Relaxed structures from a DFT study of a C vacancy near the interface of SiO2 on the polar faces of 4H-SiC

They can include metastable forms and reference structures, such as a clean host or a free molecule. Learned potentials proposed many of the starting structures, and made any amorphous part.

A periodic cell (C181H16O126Si240, charge +1, net moment 1 μB), relaxed in HSE06:
563
Lattice="10.6704 11.089 0 -11.524 11.089 0 -0.8096 0.6209 25.9901" pbc="T T T"
C 4.054 4.631 0.512
C 3.625 15.722 0.512
C 3.161 7.621 0.633
C 2.733 18.712 0.64
C 0.962 5.297 0.732
C -4.951 6.859 0.714
C 6.15 6.86 0.712
C -2.833 9.028 0.71
C 8.264 9.033 0.719
C -3.569 12.134 0.741
C -6.595 12.72 0.658
C 4.501 12.72 0.656
C 0.536 16.389 0.734
C 1.881 2.379 0.775
C -1.09 3.048 0.806
C -1.922 6.063 0.814
C 0.171 8.285 0.808
C -5.8 9.814 0.792
C 5.299 9.815 0.791
C -8.786 10.559 0.774
C 2.308 10.557 0.764
C -0.683 11.2 0.773
C 10.418 11.202 0.783
C 7.529 12.133 0.751
C 1.453 13.469 0.768
C -1.517 14.14 0.802
C -4.498 14.978 0.791
C 6.596 14.973 0.798
C -2.346 17.156 0.817
C -0.252 19.379 0.82
Si 2.745 5.848 1.175
Si -7.902 13.984 1.241
Si 3.194 13.987 1.234
Si 2.318 16.939 1.179
Si -6.23 8.084 1.341
Si 4.869 8.081 1.332
Si 1.883 8.814 1.339
Si -4.072 10.325 1.277
Si 7.025 10.327 1.286
Si -5.795 16.216 1.301
Si 5.3 16.216 1.302
Si 0.601 3.576 1.396
Si -2.368 4.315 1.402
Si -0.236 6.58 1.441
Si -3.253 7.319 1.355
Si -1.126 9.497 1.379
Si -7.069 11.042 1.371
Si 4.025 11.04 1.36
Si -10.07 11.749 1.394
Si 1.021 11.748 1.379
Si -4.935 13.263 1.36
Si 6.16 13.258 1.367
Si 0.173 14.668 1.393
Si -2.793 15.408 1.399
Si -0.659 17.673 1.447
Si -3.677 18.41 1.357
Si 1.461 19.907 1.355
Si -1.55 20.589 1.39
Si -1.9 12.452 1.504
Si 9.2 12.452 1.513
C 2.745 5.84 3.129
C 2.318 16.929 3.134
C -3.23 7.315 3.238
C -6.227 8.07 3.225
C 4.873 8.069 3.217
C 1.89 8.798 3.227
C -4.071 10.311 3.196
C 7.02 10.313 3.212
C -7.068 11.034 3.25
C 4.019 11.031 3.243
C -4.937 13.24 3.245
C -7.908 13.985 3.17
C 3.188 13.987 3.163
C -5.803 16.2 3.203
C 5.293 16.196 3.205
C -3.655 18.408 3.242
C 1.472 19.893 3.243
C 0.613 3.606 3.274
C -2.371 4.351 3.275
C -0.232 6.566 3.293
C -1.108 9.518 3.261
C -10.061 11.755 3.273
C 1.027 11.754 3.258
C -1.932 12.475 3.338
C 9.168 12.474 3.348
C 6.155 13.231 3.259
C 0.187 14.697 3.271
C -2.794 15.446 3.272
C -0.654 17.66 3.3
C -1.533 20.611 3.272
Si 2.337 4.123 3.824
Si 4.441 6.34 3.825
Si 1.486 7.063 3.845
Si -4.513 8.57 3.837
Si 6.585 8.569 3.838
Si 3.592 9.294 3.837
Si 2.74 12.271 3.831
Si -6.22 14.476 3.847
Si 4.874 14.474 3.848
Si 1.91 15.212 3.825
Si 4.015 17.429 3.828
Si 0.206 1.893 3.929
Si -0.66 4.838 3.895
Si -3.668 5.592 3.858
Si -1.525 7.8 3.887
Si -7.496 9.306 3.87
Si 0.606 10.022 3.87
Si -2.381 10.749 3.898
Si 8.717 10.75 3.91
Si -5.359 11.517 3.865
Si 5.72 11.51 3.873
Si -8.344 12.267 3.862
Si -0.229 12.985 3.917
Si -3.234 13.722 3.893
Si 7.863 13.716 3.9
Si -1.084 15.933 3.896
Si -4.092 16.683 3.858
Si 1.066 18.159 3.857
Si -1.948 18.893 3.894
Si 0.186 21.114 3.888
C 2.341 4.125 5.736
C 4.45 6.35 5.734
C 1.481 7.061 5.74
C -4.512 8.565 5.737
C 6.582 8.568 5.741
C 3.582 9.272 5.732
C 2.722 12.272 5.736
C -6.215 14.475 5.748
C 1.918 15.206 5.742
C 4.024 17.429 5.733
C 0.197 1.895 5.802
C -0.663 4.842 5.774
C -3.661 5.591 5.75
C -1.519 7.804 5.769
C -7.493 9.304 5.764
C 0.612 10.026 5.767
C -2.38 10.754 5.779
C 8.708 10.755 5.791
C -5.358 11.508 5.757
C 5.691 11.49 5.803
C -8.342 12.263 5.764
C -0.241 12.989 5.79
C -3.234 13.723 5.773
C 7.855 13.71 5.782
C 4.879 14.464 5.751
C -1.083 15.938 5.774
C -4.085 16.688 5.75
C 1.066 18.158 5.753
C -1.943 18.897 5.777
C 0.189 21.118 5.782
Si 3.935 10.993 6.312
Si 0.639 3.627 6.382
Si -2.377 4.356 6.375
Si 2.759 5.843 6.38
Si -0.226 6.571 6.366
Si -3.239 7.326 6.361
Si -6.216 8.066 6.371
Si 4.881 8.074 6.365
Si 1.886 8.78 6.364
Si -1.097 9.528 6.391
Si -4.088 10.277 6.395
Si 7.002 10.274 6.403
Si -7.062 11.026 6.392
Si -10.042 11.757 6.407
Si 1.03 11.76 6.38
Si -1.955 12.485 6.381
Si 9.15 12.483 6.392
Si -4.943 13.229 6.378
Si 6.143 13.222 6.386
Si -7.912 13.982 6.388
Si 3.187 13.972 6.386
Si 0.211 14.716 6.379
Si -2.798 15.451 6.372
Si -5.797 16.205 6.361
Si 5.299 16.198 6.362
Si 2.336 16.928 6.384
Si -0.643 17.667 6.373
Si -3.661 18.418 6.363
Si 1.479 19.885 6.392
Si -1.518 20.621 6.403
C -0.208 6.584 8.242
C -3.235 7.333 8.236
C -2.789 15.452 8.249
C -5.8 16.227 8.244
C 5.303 16.193 8.246
C -0.635 17.672 8.248
C -3.662 18.434 8.24
C 0.653 3.634 8.259
C -2.361 4.356 8.252
C 2.767 5.853 8.277
C -6.208 8.062 8.265
C 4.873 8.138 8.268
C -9.185 8.792 8.281
C 1.913 8.79 8.255
C -1.085 9.537 8.275
C -4.082 10.283 8.285
C 7.023 10.301 8.294
C -7.059 11.023 8.287
C -10.037 11.76 8.295
C 1.055 11.77 8.269
C -1.944 12.483 8.253
C 9.164 12.485 8.263
C -4.942 13.225 8.259
C 6.17 13.206 8.269
C 3.214 13.907 8.292
C -7.905 13.981 8.286
C 0.228 14.714 8.256
C 2.342 16.91 8.282
C -1.509 20.629 8.287
Si -1.932 6.118 8.824
Si 2.303 10.515 8.841
Si -1.479 14.197 8.847
Si -4.53 14.959 8.835
Si 6.574 14.955 8.845
Si -2.358 17.208 8.826
Si -1.045 3.111 8.853
Si 1.06 5.351 8.91
Si -4.931 6.832 8.89
Si -7.901 7.558 8.918
Si 3.194 7.572 8.916
Si 0.191 8.303 8.896
Si -2.802 9.048 8.9
Si -5.787 9.785 8.922
Si -8.758 10.522 8.917
Si -11.749 11.27 8.914
Si -0.67 11.264 8.903
Si -3.649 12.012 8.915
Si 7.476 12.018 8.932
Si -6.638 12.744 8.941
Si -9.606 13.493 8.926
Si 1.49 13.489 8.926
Si -7.486 15.703 8.918
Si 3.622 15.678 8.926
Si 0.63 16.433 8.912
Si -5.356 17.948 8.895
Si -0.223 19.39 8.904
Si -3.215 20.136 8.914
Si 5.368 9.825 8.998
Si 4.529 12.744 9.029
C -1.033 3.098 10.711
C -1.924 6.127 10.67
C 2.371 10.539 10.741
C -1.463 14.185 10.704
C -4.535 14.942 10.682
C 6.569 14.941 10.691
C -2.356 17.215 10.671
C 1.062 5.348 10.816
C -4.924 6.831 10.784
C -7.896 7.567 10.82
C 3.207 7.572 10.814
C 0.208 8.303 10.779
C -2.793 9.049 10.791
C -5.781 9.785 10.824
C -8.761 10.525 10.803
C -11.755 11.278 10.802
C -0.654 11.277 10.787
C -3.638 12.015 10.821
C 7.466 12.019 10.836
C -9.607 13.503 10.829
C 1.493 13.505 10.824
C -7.478 15.702 10.821
C 3.621 15.696 10.825
C 0.632 16.433 10.818
C -5.352 17.929 10.785
C -0.225 19.386 10.791
C -3.218 20.14 10.802
C 5.329 9.79 10.861
C -6.637 12.742 10.867
C 4.475 12.753 10.912
Si -2.35 4.361 11.095
Si -2.785 15.447 11.089
Si -5.316 5.097 11.394
Si -0.247 6.566 11.393
Si -3.207 7.303 11.386
Si -9.192 8.801 11.419
Si 1.915 8.804 11.395
Si -1.076 9.546 11.389
Si -4.071 10.283 11.437
Si -10.04 11.768 11.409
Si 1.061 11.773 11.386
Si -1.93 12.518 11.449
Si -4.911 13.257 11.449
Si -5.746 16.185 11.387
Si -0.678 17.653 11.398
Si -3.633 18.392 11.393
Si -1.497 20.635 11.4
Si -1.492 1.432 11.464
Si 0.615 3.626 11.458
Si 2.773 5.845 11.452
Si -6.189 8.063 11.465
Si 4.909 8.055 11.478
Si 7.048 10.29 11.463
Si -7.067 11 11.481
Si 4.039 11.006 11.498
Si 6.209 13.267 11.479
Si -7.914 13.993 11.501
Si 3.176 14.003 11.519
Si 0.181 14.715 11.456
Si 2.343 16.935 11.455
C -2.347 4.342 12.817
C -2.776 15.429 12.811
C 1.066 11.766 13.242
C -5.27 5.085 13.269
C -0.274 6.539 13.289
C -3.187 7.272 13.277
C -9.211 8.798 13.29
C 1.893 8.809 13.267
C -1.071 9.561 13.253
C -4.069 10.283 13.323
C 7.032 10.286 13.34
C -10.037 11.771 13.263
C -5.697 16.174 13.264
C -0.704 17.621 13.295
C -3.615 18.36 13.283
C -1.498 20.649 13.265
C -1.502 1.457 13.435
C 0.574 3.631 13.406
C 2.794 5.865 13.352
C -6.17 8.058 13.403
C 4.928 8.058 13.409
C -7.069 10.983 13.401
C 4.027 10.983 13.405
C -1.932 12.542 13.419
C -4.894 13.27 13.378
C 6.21 13.273 13.398
C 0.145 14.716 13.402
C 2.365 16.949 13.356
C -7.933 14.016 13.46
C 3.162 14.016 13.469
Si -0.891 4.8 13.842
Si -3.448 5.442 13.792
Si -1.492 7.819 13.839
Si -1.323 15.882 13.841
Si -3.877 16.525 13.789
Si -1.918 18.905 13.847
Si -2.724 2.889 13.885
Si -6.535 6.302 13.922
Si 4.564 6.299 13.922
Si 1.432 7.082 13.879
Si -10.468 10.05 13.883
Si 0.627 10.049 13.867
Si -2.36 10.776 13.923
Si 8.745 10.779 13.939
Si -3.16 13.971 13.869
Si 1.002 18.164 13.893
Si 0.239 1.878 13.994
Si 2.254 4.202 14.039
Si -4.425 8.53 13.956
Si 6.675 8.527 13.965
Si -7.534 9.218 14.034
Si 3.562 9.217 14.034
Si -5.347 11.522 13.964
Si 5.753 11.523 13.977
Si -8.353 12.24 13.962
Si 2.741 12.24 13.962
Si -0.193 12.961 13.978
Si -6.166 14.507 13.958
Si 4.931 14.511 13.968
Si 1.822 15.291 14.045
C -2.362 4.418 15.134
C -2.795 15.494 15.128
H 1.276 7.174 15.325
H 0.841 18.234 15.339
O -6.299 6.165 15.548
O 4.801 6.163 15.547
O -1.547 7.948 15.466
O -10.419 10.219 15.525
O 0.679 10.213 15.509
O -1.976 19.033 15.475
O 1.991 4.495 15.65
O -4.094 8.563 15.583
O 7.003 8.562 15.592
O -7.769 8.939 15.647
O 3.322 8.94 15.644
O -2.35 10.513 15.55
O 8.748 10.512 15.565
O -5.455 11.539 15.578
O 5.631 11.533 15.587
O -8.564 12.119 15.59
O 2.527 12.115 15.587
O 0.008 12.74 15.633
O -6.003 14.724 15.586
O 5.092 14.726 15.594
O 0.439 1.664 15.651
O 1.558 15.58 15.655
Si -2.6 9.004 16.121
Si -3.026 20.091 16.13
H -2.377 4.461 16.218
Si -9.987 11.636 16.219
Si 1.103 11.628 16.211
H -2.812 15.533 16.213
Si -6.336 16.004 16.517
Si 4.757 16.01 16.523
H -0.697 1.774 17.093
Si 2.398 5.14 17.09
O 2.441 6.754 17.076
Si -8.024 8.249 17.11
Si 3.072 8.249 17.109
Si -5.305 11.842 17.144
H -1.13 12.866 17.084
Si 1.967 16.229 17.094
O 2.013 17.842 17.082
Si 5.79 11.843 17.153
O -4.074 12.866 17.323
O 7.022 12.866 17.323
O -7.647 15.661 17.393
O 3.446 15.662 17.396
O -4.833 5.284 17.658
O -2.339 8.944 17.686
O -6.638 12.555 17.739
O 4.457 12.558 17.745
O -5.256 16.369 17.653
O -2.767 20.032 17.695
O -6.569 8.192 17.794
O 4.529 8.196 17.789
O -9.873 11.494 17.818
O 1.216 11.489 17.809
O -1.083 1.55 17.948
O -5.034 10.408 17.856
O 6.064 10.411 17.866
O -1.508 12.641 17.942
O -9.024 9.099 18.055
O 2.072 9.098 18.055
O 1.506 4.595 18.322
O 1.075 15.682 18.325
Si -2.918 13.248 18.385
Si 8.178 13.25 18.386
O -2.388 3.782 18.508
O -2.813 14.87 18.509
Si -5.524 9.074 18.637
Si 5.572 9.073 18.64
O -2.153 6.48 18.707
O -2.582 17.569 18.71
Si -2.71 7.988 18.931
Si -9.623 10.319 18.936
Si 1.472 10.32 18.933
Si -3.138 19.075 18.938
O -4.32 8.075 19.033
O -4.749 19.164 19.038
Si -6.977 13.309 19.137
Si 4.118 13.312 19.143
Si -5.652 16.128 19.248
Si -5.226 5.043 19.253
O -8.537 13.7 19.267
O 2.557 13.698 19.272
O -6.048 14.576 19.409
O 5.045 14.58 19.415
Si -2.407 5.075 19.485
Si -2.835 16.162 19.486
Si 1.882 3.715 19.645
Si 1.453 14.804 19.649
H -6.274 5.942 19.725
O 0.066 10.022 19.656
H -6.702 17.027 19.717
O -0.361 21.108 19.655
O -3.348 12.547 19.778
O 7.744 12.552 19.78
O -6.233 9.561 19.987
O 4.857 9.558 19.989
O -3.881 5.231 20.133
O -4.31 16.318 20.132
O 0.527 3.012 20.181
O -8.588 10.656 20.155
O 2.508 10.662 20.151
O 0.098 14.1 20.185
O -2.052 8.596 20.258
O -6.571 12.255 20.281
O 4.527 12.256 20.285
O -2.48 19.682 20.265
O -1.316 4.851 20.646
O -1.744 15.94 20.648
Si -7.042 10.767 20.666
Si 4.054 10.769 20.667
Si -1.009 9.689 20.815
Si -1.435 20.777 20.816
O 2.434 4.659 20.871
O 2.005 15.749 20.873
Si -0.514 3.598 21.288
O -1.852 10.975 21.313
O 9.245 10.976 21.31
Si -2.851 12.252 21.279
Si 8.247 12.253 21.279
Si -0.943 14.687 21.29
O -1.553 2.458 21.735
O -1.982 13.547 21.735
O 1.052 6.694 21.763
O 0.625 17.786 21.766
O -0.244 9.009 22.071
O -0.668 20.102 22.073
Si 1.655 5.243 22.172
O -6.581 10.684 22.218
O 4.516 10.684 22.219
O -4.176 12.026 22.206
O 6.923 12.026 22.207
Si 1.225 16.334 22.174
O 0.415 4.214 22.484
O -0.014 15.305 22.486
Si 0.191 7.63 22.762
Si -0.234 18.723 22.765
Si -5.475 11.53 23.062
Si 5.623 11.53 23.062
O -1.127 6.786 23.224
O -1.554 17.88 23.225
O 2.533 5.495 23.509
O 2.105 16.584 23.51
O -6.303 12.657 23.842
O 4.798 12.66 23.84
O 1.141 7.915 24.049
O -2.274 4.458 24.131
O -2.699 15.554 24.13
O 0.713 19.007 24.053
O -7.407 14.787 24.244
O 3.688 14.789 24.244
O -1.351 2.029 24.342
O -6.025 5.992 24.329
O -7.171 8.182 24.29
O -4.429 8.246 24.305
O 3.93 8.185 24.286
O 2.373 10.114 24.346
O -4.936 10.654 24.297
O 6.161 10.655 24.299
O -0.008 11.254 24.347
O -1.776 13.123 24.337
O -6.452 17.082 24.327
O -4.853 19.338 24.308
O -8.723 10.116 24.355
O -2.392 10.375 24.357
O -11.104 11.251 24.357
O -8.9 12.671 24.386
O 2.199 12.669 24.381
O -2.817 21.464 24.366
Si -1.511 5.873 24.491
Si -1.937 16.968 24.492
Si -7.848 16.261 24.613
Si 3.248 16.263 24.613
Si -5.788 7.514 24.837
Si 5.312 7.514 24.834
Si -8.666 8.562 24.779
Si 2.433 8.56 24.772
Si -3.791 9.675 24.845
Si -7.446 13.29 24.761
Si 3.652 13.291 24.758
Si 7.307 9.678 24.851
Si -9.603 11.323 24.921
Si 1.492 11.322 24.911
Si -1.474 11.63 24.9
Si 9.626 11.629 24.91
Si -2.308 3.12 25.072
Si -2.734 14.212 25.067
O -0.106 5.659 25.313
O -0.531 16.754 25.315
O -2.548 6.759 25.374
O -4.084 13.234 25.358
O 7.012 13.231 25.368
O -2.971 17.856 25.377
H 0.989 3.007 25.671
H -0.663 8.858 25.704
H -6.64 10.446 25.689
H 4.467 10.448 25.688
H 0.56 14.102 25.664
H -5.278 15.587 25.687
H 5.814 15.575 25.694
H -1.082 19.956 25.716
